Relaxed surfaces of Ta2O5 (C2/m)

Miller indices refer to the conventional cell with roughly a = 12.9 Å, b = 3.8 Å, c = 3.9 Å, beta = 91.0°. A slab's termination, or an adsorbate's site, needn't be the most stable one. Unless it was free, the lattice is the bulk crystal's, which may come from another functional.

A (001) slab (20 O and 8 Ta atoms), relaxed in r2SCAN:
28
Lattice="3.8363 0 0 1.9181 6.4998 0 0 0 30.4705" pbc="T T F"
O 3.836 1.904 7.218
Ta 3.836 1.841 8.929
O 1.918 6.373 9.135
O 1.918 2.464 9.204
O 3.836 4.134 9.203
Ta 1.918 4.543 9.601
O 3.836 1.916 11.212
O 1.918 4.606 11.362
Ta 3.836 1.926 13.006
O 1.918 2.462 13.222
O 3.836 0.027 13.272
O 3.836 4.132 13.28
Ta 1.918 4.635 13.518
O 3.836 1.997 15.156
O 1.918 4.623 15.314
Ta 3.836 1.985 16.952
O 3.836 0.094 17.198
O 1.918 2.489 17.191
O 3.836 4.158 17.249
Ta 1.918 4.694 17.465
O 3.836 2.014 19.108
O 1.918 4.704 19.258
Ta 3.836 2.077 20.869
O 3.836 0.247 21.335
O 1.918 2.486 21.267
O 3.836 4.157 21.266
Ta 1.918 4.78 21.542
O 1.918 4.716 23.253

A (710) slab (35 O and 14 Ta atoms), relaxed in r2SCAN:
49
Lattice="3.8775 0 0 -0.0403 14.9174 0 0 0 28.42" pbc="T T F"
O 1.833 5.096 6.978
Ta 3.773 4.85 7.552
O 3.772 3.111 7.949
O 1.833 1.444 8.788
O 3.775 5.702 9.108
Ta 3.774 1.409 9.2
O 3.73 14.503 9.499
O 1.802 12.912 10.505
O 3.775 8.491 10.612
O 1.842 6.438 10.834
O 3.777 2.165 10.855
Ta 3.772 13.02 10.853
Ta 3.804 6.708 10.961
O 3.731 11.21 11.415
O 3.774 4.986 12.244
O 1.806 9.396 12.423
Ta 3.689 9.582 12.394
O 1.865 2.988 12.517
O 3.758 13.903 12.452
Ta 0.01 3.084 12.603
O 3.751 7.43 12.886
O 3.789 1.573 13.913
Ta 3.644 5.934 14.116
O 1.792 5.933 14.203
O 3.756 10.222 14.21
O 1.844 14.512 14.218
Ta -0.008 14.511 14.304
O 3.765 3.955 14.507
O 3.762 13.014 15.534
Ta 3.666 2.444 15.817
O 1.81 2.54 15.903
O 3.755 6.541 15.968
Ta 3.824 10.863 16.026
O 1.83 11.049 15.997
O 3.779 0.541 16.176
O 3.781 9.235 17.005
Ta 3.709 13.737 17.459
O 3.776 3.362 17.565
Ta 3.741 7.424 17.567
O 1.794 14.006 17.586
O 3.738 11.954 17.808
O 1.833 7.532 17.915
O 3.783 5.942 18.921
Ta 3.779 4.119 19.22
O 3.738 14.743 19.312
O 1.843 4.084 19.632
O 3.781 2.417 20.471
Ta 3.781 0.677 20.868
O 1.842 0.432 21.442

A (20-3) slab (45 O and 18 Ta atoms), relaxed in r2SCAN:
63
Lattice="3.8363 0 0 1.9181 19.8576 0 0 0 28.1632" pbc="T T F"
O 1.918 8.799 7.218
O 3.836 4.435 8.271
O 3.836 15.183 8.509
Ta 1.918 4.707 8.784
O 1.918 6.545 8.816
Ta 1.918 8.517 8.911
O 3.836 9.04 9.273
O 1.918 10.634 9.634
O 3.836 1.662 9.867
O 3.836 12.826 10.006
Ta 3.836 10.951 10.133
Ta 3.836 14.791 10.178
O 1.918 4.234 10.471
O 1.918 15.314 10.578
O 3.836 16.914 10.961
O 1.918 8.042 11.122
O 1.918 19.114 11.314
Ta 1.918 17.242 11.446
Ta 3.836 1.233 11.543
O 3.836 10.598 11.853
O 1.918 1.713 11.951
O 3.836 3.318 12.321
O 3.836 14.298 12.418
Ta 1.918 3.751 12.653
O 1.918 5.696 12.692
Ta 1.918 7.584 12.851
O 3.836 8.052 13.215
O 1.918 16.914 13.176
O 1.918 9.658 13.647
O 3.836 0.688 13.751
Ta 3.836 10.104 14
O 3.836 12.016 14.082
Ta 3.836 13.928 14.163
O 1.918 3.486 14.412
O 1.918 14.374 14.516
O 3.836 15.98 14.948
O 1.918 7.118 14.987
Ta 1.918 16.447 15.312
Ta 3.836 0.423 15.51
O 1.918 18.336 15.471
O 3.836 9.734 15.745
O 1.918 0.857 15.842
O 3.836 2.461 16.212
O 3.836 13.433 16.31
Ta 1.918 2.942 16.62
Ta 1.918 6.79 16.717
O 1.918 4.918 16.85
O 1.918 15.99 17.041
O 3.836 7.118 17.202
O 1.918 8.718 17.585
O 1.918 19.798 17.692
Ta 3.836 9.241 17.985
Ta 3.836 13.08 18.03
O 3.836 11.206 18.157
O 1.918 2.512 18.296
O 1.918 13.398 18.529
O 3.836 14.991 18.89
Ta 1.918 15.515 19.252
O 1.918 17.487 19.347
Ta 1.918 19.324 19.38
O 3.836 8.848 19.654
O 3.836 19.597 19.892
O 1.918 15.233 20.945

A (10-1) slab (30 O and 12 Ta atoms), relaxed in r2SCAN:
42
Lattice="3.8363 0 0 0 13.5425 0 0 0 26.8748" pbc="T T F"
O 0 2.608 7.247
O 1.918 11.684 7.876
Ta 0 11.905 8.414
O 0 0.192 8.606
Ta 0 2.143 8.901
O 1.918 8.825 9.194
O 1.918 2.621 9.317
O 0 4.158 9.852
O 0 11.283 10.052
Ta 1.918 4.428 10.382
O 1.918 6.298 10.4
Ta 1.918 8.235 10.821
O 0 1.457 11.053
O 0 8.652 11.276
O 1.918 10.206 11.812
O 1.918 3.931 12.069
Ta 0 10.598 12.189
O 0 12.519 12.395
Ta 0 0.842 12.731
O 1.918 7.443 12.963
O 1.918 1.252 13.135
O 0 2.802 13.74
O 0 10.153 13.912
Ta 1.918 3.212 14.143
O 1.918 5.077 14.48
Ta 1.918 6.998 14.686
O 0 0.123 14.806
O 0 7.39 15.063
O 1.918 8.944 15.598
O 1.918 2.596 15.822
Ta 0 9.361 16.054
O 0 11.298 16.475
Ta 0 13.168 16.493
O 1.918 6.313 16.823
O 1.918 13.438 17.022
O 0 1.433 17.558
O 0 8.771 17.681
Ta 1.918 1.911 17.974
O 1.918 3.861 18.269
Ta 1.918 5.691 18.461
O 0 5.912 18.999
O 1.918 1.446 19.628

A (40-3) slab (45 O and 18 Ta atoms), relaxed in r2SCAN:
63
Lattice="3.8363 0 0 1.9181 20.9401 0 0 0 26.7593" pbc="T T F"
O 1.918 10.212 7.253
O 3.836 5.692 7.485
Ta 1.918 5.869 8.043
O 1.918 7.677 8.385
O 3.836 2.733 8.551
O 3.836 19.109 8.726
Ta 1.918 9.592 8.855
O 3.836 10.02 9.315
Ta 1.918 19.288 9.285
O 3.836 0.155 9.595
O 1.918 5.118 9.623
O 3.836 16.201 9.751
O 1.918 11.493 10
Ta 3.836 2.056 10.149
O 1.918 2.424 10.618
Ta 3.836 11.712 10.555
O 3.836 13.57 10.722
O 1.918 8.722 10.945
O 1.918 18.563 10.883
O 3.836 3.916 11.286
Ta 3.836 15.462 11.317
Ta 1.918 4.254 11.71
O 1.918 15.817 11.805
O 1.918 6.143 12.062
O 3.836 1.11 12.182
O 3.836 11.069 12.193
O 3.836 17.31 12.502
Ta 1.918 7.963 12.563
Ta 1.918 17.669 12.924
O 3.836 8.318 13.003
O 1.918 3.659 13.383
O 3.836 14.454 13.377
O 1.918 19.527 13.38
Ta 3.836 0.444 13.836
O 1.918 9.795 13.757
Ta 3.836 10.15 14.196
O 1.918 0.803 14.257
O 1.918 7.044 14.566
O 1.918 17.003 14.577
O 3.836 11.97 14.698
O 3.836 2.296 14.954
Ta 3.836 13.859 15.05
Ta 1.918 2.651 15.442
O 1.918 14.197 15.473
O 3.836 9.391 15.814
O 1.918 20.49 15.877
O 1.918 4.543 16.037
O 3.836 15.689 16.141
Ta 1.918 6.4 16.205
Ta 1.918 16.057 16.61
O 3.836 6.62 16.759
O 1.918 1.912 17.008
O 3.836 12.995 17.136
O 1.918 17.958 17.164
O 1.918 8.093 17.444
Ta 1.918 19.765 17.474
Ta 3.836 8.521 17.904
O 3.836 19.945 18.033
O 1.918 15.38 18.208
O 3.836 10.436 18.374
Ta 3.836 12.243 18.716
O 1.918 12.421 19.275
O 3.836 7.901 19.507
